Relaxed crystal structures

Sc2ZrAs2Se2 (P63/mmc), relaxed in r2SCAN+rVV10:
{"group": "P6_3/mmc", "cell": {"a": 3.845, "c": 26.351}, "sites": [["Sc", "4e", 0, 0, 0.1312], ["Zr", "2a", 0, 0, 0], ["As", "4f", "1/3", "2/3", 0.0616], ["Se", "4f", "1/3", "2/3", 0.6814]]}

Sc2ZrAs2Se2 (C2/m), relaxed in r2SCAN+rVV10:
{"group": "C2/m", "cell": {"a": 12.744, "b": 3.814, "c": 6.729, "beta": 101.19}, "sites": [["Zr", "2d", 0, 0.5, 0.5], ["Sc", "4i", 0.2539, 0, 0.7499], ["Se", "4i", 0.6299, 0, 0.8689], ["As", "4i", 0.1212, 0, 0.3725]]}

Sc2ZrAs2Se2 (P21/m), relaxed in r2SCAN+rVV10:
{"group": "P2_1/m", "cell": {"a": 6.651, "b": 3.838, "c": 12.643, "beta": 100.1}, "sites": [["Sc", "2e", 0.2474, 0.25, -0.0008], ["As", "2e", 0.9584, 0.25, 0.1272], ["As", "2e", 0.5407, 0.25, 0.8731], ["Zr", "2e", 0.6675, 0.25, 0.2617], ["Sc", "2e", 0.829, 0.25, 0.7391], ["Se", "2e", 0.3769, 0.25, 0.3769], ["Se", "2e", 0.1252, 0.25, 0.6213]]}

Sc2ZrAs2Se2 (C2/m), relaxed in r2SCAN+rVV10:
{"group": "C2/m", "cell": {"a": 6.6, "b": 11.513, "c": 12.755, "beta": 99.95}, "sites": [["Zr", "2a", 0, 0, 0], ["Zr", "4g", 0, 0.3329, 0], ["As", "4i", 0.3807, 0, 0.1271], ["As", "8j", 0.3741, 0.3349, 0.1275], ["Sc", "8j", 0.7517, 0.3347, 0.253], ["Se", "4i", 0.1279, 0, 0.3768], ["Se", "8j", 0.1249, 0.3272, 0.3763], ["Sc", "4h", 0, 0.163, 0.5]]}

Sc2ZrAs2Se2 (P2/c), relaxed in r2SCAN+rVV10:
{"group": "P2/c", "cell": {"a": 6.629, "b": 7.697, "c": 6.658, "beta": 109.89}, "sites": [["Zr", "2e", 0, 0.3809, 0.25], ["Sc", "2f", 0.5, 0.127, 0.25], ["Sc", "2f", 0.5, 0.6288, 0.25], ["Se", "4g", 0.2537, 0.1253, 0.4962], ["As", "4g", 0.2453, 0.6268, 0.4998]]}

Sc2ZrAs2Se2 (R-3m), relaxed in r2SCAN+rVV10:
{"group": "R-3m", "cell": {"a": 3.851, "c": 37.313}, "sites": [["Zr", "3a", 0, 0, 0], ["As", "6c", 0, 0, 0.291], ["Sc", "6c", 0, 0, 0.4226], ["Se", "6c", 0, 0, 0.1256]]}

Sc2ZrAs2Se2 (C2/m), relaxed in r2SCAN+rVV10:
{"group": "C2/m", "cell": {"a": 6.578, "b": 11.474, "c": 12.991, "beta": 99.7}, "sites": [["Zr", "2a", 0, 0, 0], ["Zr", "4g", 0, 0.333, 0], ["As", "4i", 0.3756, 0, 0.1279], ["As", "8j", 0.3768, 0.3332, 0.1279], ["Sc", "8j", 0.0852, 0.3356, 0.2599], ["Se", "4i", 0.7958, 0, 0.3774], ["Se", "8j", 0.7923, 0.3284, 0.378], ["Sc", "4h", 0, 0.1638, 0.5]]}

Sc2ZrAs2Se2 (P21/m), relaxed in r2SCAN+rVV10:
{"group": "P2_1/m", "cell": {"a": 6.696, "b": 3.825, "c": 13.23, "beta": 108.64}, "sites": [["Zr", "2e", 0.5095, 0.25, 0.1249], ["Se", "2e", 0.7415, 0.25, -0.0061], ["Se", "2e", 0.2596, 0.25, 0.2513], ["As", "2e", 0.7574, 0.75, 0.2471], ["Sc", "2e", 0.0017, 0.25, 0.3721], ["Sc", "2e", 0.5022, 0.75, 0.3745], ["As", "2e", 0.7532, 0.25, 0.5014]]}

Sc2ZrAs2Se2 (R3m), relaxed in r2SCAN+rVV10:
{"group": "R3m", "cell": {"a": 3.839, "c": 37.091}, "sites": [["Sc", "3a", 0, 0, 0], ["As", "3a", 0, 0, 0.7116], ["Zr", "3a", 0, 0, 0.4222], ["Se", "3a", 0, 0, 0.1296], ["As", "3a", 0, 0, 0.2932], ["Sc", "3a", 0, 0, 0.58], ["Se", "3a", 0, 0, 0.8759]]}

Sc2ZrAs2Se2 (P21/m), relaxed in r2SCAN+rVV10:
{"group": "P2_1/m", "cell": {"a": 6.655, "b": 3.84, "c": 12.784, "beta": 99.7}, "sites": [["Sc", "2e", 0.7521, 0.25, -0.0008], ["As", "2e", 0.1247, 0.25, 0.1257], ["As", "2e", 0.3765, 0.25, 0.8747], ["Zr", "2e", 0.5035, 0.25, 0.2586], ["Sc", "2e", 1.0007, 0.25, 0.7422], ["Se", "2e", 0.8693, 0.25, 0.3723], ["Se", "2e", 0.6278, 0.25, 0.6264]]}

Sc2ZrAs2Se2 (P21/c), relaxed in r2SCAN+rVV10:
{"group": "P2_1/a", "cell": {"a": 6.646, "b": 7.681, "c": 12.648, "beta": 100.07}, "sites": [["Sc", "4e", 0.2509, 0.1251, -0.0001], ["As", "4e", 0.9594, 0.1248, 0.127], ["As", "4e", 0.9585, 0.6247, 0.1271], ["Zr", "4e", 0.6719, 0.1217, 0.2613], ["Sc", "4e", 0.6692, 0.6264, 0.2613], ["Se", "4e", 0.377, 0.1265, 0.3778], ["Se", "4e", 0.3739, 0.6234, 0.3778]]}

Sc2ZrAs2Se2 (P21/m), relaxed in r2SCAN:
{"group": "P2_1/m", "cell": {"a": 6.68, "b": 3.854, "c": 12.893, "beta": 99.92}, "sites": [["Sc", "2e", 0.2473, 0.25, -0.0008], ["As", "2e", 0.9572, 0.25, 0.1249], ["As", "2e", 0.5411, 0.25, 0.8752], ["Zr", "2e", 0.6657, 0.25, 0.2575], ["Sc", "2e", 0.8307, 0.25, 0.7436], ["Se", "2e", 0.3744, 0.25, 0.3698], ["Se", "2e", 0.128, 0.25, 0.6286]]}

Sc2ZrAs2Se2 (P2/c), relaxed in r2SCAN+rVV10:
{"group": "P2/c", "cell": {"a": 6.648, "b": 15.308, "c": 6.636, "beta": 109.34}, "sites": [["Sc", "2e", 0, 0.0623, 0.25], ["Sc", "2e", 0, 0.8126, 0.25], ["Sc", "2f", 0.5, 0.1864, 0.25], ["Sc", "2f", 0.5, 0.4374, 0.25], ["Zr", "2e", 0, 0.3152, 0.25], ["Zr", "2e", 0, 0.5646, 0.25], ["As", "4g", 0.253, 0.3124, 0.9984], ["As", "4g", 0.2539, 0.4357, 0.5035], ["Se", "4g", 0.246, 0.0643, -0.0002], ["Se", "4g", 0.2489, 0.1861, 0.4963]]}
